Relaxed structures: Ge0.875Sn0.125/Si0.0625Ge0.84375Sn0.09375 on Ge0.875Sn0.125(001)

Each layer is strained to the substrate's lattice, and an alloy is one quasirandom cell.

Bulk Si0.0625Ge0.84375Sn0.09375, strained in its (001) plane (27 Ge, 2 Si and 3 Sn atoms), relaxed in r2SCAN+rVV10:
32
Lattice="8.1473 0 0 0 8.1473 0 0 0 11.3931" pbc="T T T"
Ge 0.005 4.161 0.779
Ge 4.069 4.158 0.791
Ge 0 8.063 0.783
Ge 4.073 8.063 0.793
Ge 2.031 4.102 2.191
Ge 6.117 4.102 2.191
Ge 2.049 8.117 2.166
Ge 6.098 8.116 2.166
Ge 2.023 2.017 3.561
Ge 6.125 2.012 3.568
Ge 2.05 6.126 3.585
Ge 6.098 6.131 3.592
Si 0.005 1.939 4.915
Ge 0.005 6.202 4.92
Ge 4.069 2.029 4.993
Ge 4.069 6.116 4.992
Ge 0.03 0.009 6.379
Sn -0.001 4.061 6.361
Ge 4.072 4.091 6.391
Ge 4.046 8.128 6.407
Si 2.037 8.124 7.777
Ge 6.113 8.122 7.776
Ge 2.117 4.102 7.852
Ge 6.028 4.106 7.852
Ge 2.055 1.993 9.095
Ge 6.092 2.024 9.121
Ge 6.097 6.128 9.28
Ge 2.05 6.154 9.255
Sn 0.006 2.036 10.667
Sn 4.067 2.019 10.698
Ge 0.005 6.117 10.684
Ge 4.068 6.131 10.707

A superlattice of the two layers (85 Ge, 3 Si and 8 Sn atoms), relaxed in r2SCAN:
96
Lattice="8.1473 0 0 0 8.1473 0 0 0 34.4012" pbc="T T T"
Ge 4.084 0.013 0.747
Ge 8.141 0.014 0.691
Ge 4.091 4.06 0.734
Ge 8.131 4.058 0.682
Ge 2.017 4.082 2.073
Ge 6.132 4.069 2.146
Ge 2.017 8.136 2.116
Ge 6.135 8.146 2.145
Ge 1.952 2.06 3.445
Ge 6.2 2.033 3.541
Ge 2.039 6.082 3.53
Ge 6.112 6.107 3.578
Sn 4.03 2.049 4.981
Ge 0.051 2.054 4.97
Ge 0.025 6.09 4.958
Ge 4.052 6.083 5
Ge 0.105 8.134 6.332
Ge 0.025 4.085 6.416
Ge 3.954 8.062 6.443
Ge 4.056 4.141 6.527
Sn 6.137 0.05 7.832
Ge 6.147 4.044 7.846
Ge 2.007 4.107 7.924
Ge 1.994 8.108 7.912
Ge 1.955 2.034 9.283
Ge 6.204 2.133 9.356
Ge 2.013 6.108 9.405
Sn 6.112 6.036 9.493
Ge 0.027 2.058 10.825
Sn 4.059 2.054 10.837
Ge 0.106 6.099 10.925
Ge 3.953 6.093 10.945
Ge 0.023 0.003 12.27
Ge 0.048 4.077 12.296
Ge 4.026 4.136 12.41
Ge 4.05 8.082 12.375
Ge 6.147 4.107 13.704
Ge 6.143 8.112 13.71
Ge 1.997 4.08 13.796
Ge 2.002 8.139 13.761
Ge 1.946 2.031 15.137
Ge 6.199 2.04 15.059
Ge 2.009 6.113 15.211
Ge 6.138 6.104 15.182
Sn 4.093 2.047 16.582
Ge 8.126 2.033 16.588
Ge 4.081 6.098 16.599
Ge 8.139 6.111 16.634
Ge 8.135 0.008 18.025
Ge 8.136 4.061 18.028
Ge 4.084 4.15 18.108
Ge 4.084 8.067 18.053
Ge 2.044 8.14 19.423
Ge 6.103 8.136 19.445
Ge 2.016 4.074 19.465
Ge 6.132 4.079 19.494
Ge 2.029 6.128 20.839
Ge 2.028 2.011 20.865
Ge 6.12 2.006 20.886
Ge 6.12 6.134 20.867
Si 0.008 1.934 22.224
Ge 0.009 6.204 22.222
Ge 4.066 2.028 22.309
Ge 4.065 6.116 22.258
Ge 0.034 0.007 23.693
Sn 0.001 4.061 23.674
Ge 4.071 4.101 23.694
Ge 4.043 8.118 23.708
Si 2.041 8.121 25.092
Ge 6.11 8.119 25.091
Ge 2.123 4.107 25.172
Ge 6.024 4.11 25.173
Ge 2.063 1.989 26.416
Ge 6.086 2.021 26.446
Ge 6.095 6.134 26.613
Ge 2.055 6.16 26.583
Sn 0.01 2.036 27.995
Sn 4.065 2.007 28.042
Ge 0.009 6.121 28.015
Ge 4.067 6.144 28.055
Ge 0.012 4.166 29.505
Ge 4.065 4.158 29.514
Ge 0.004 8.064 29.518
Ge 4.072 8.065 29.572
Ge 2.036 4.108 30.93
Ge 6.115 4.106 30.908
Ge 2.025 8.115 30.947
Ge 6.124 8.116 30.933
Ge 2.006 2.04 32.325
Ge 6.145 2.039 32.308
Ge 6.108 6.107 32.344
Ge 2.042 6.107 32.369
Ge 4.084 2.035 33.709
Si 8.141 2.039 33.712
Ge 8.137 6.108 33.723
Ge 4.087 6.111 33.76
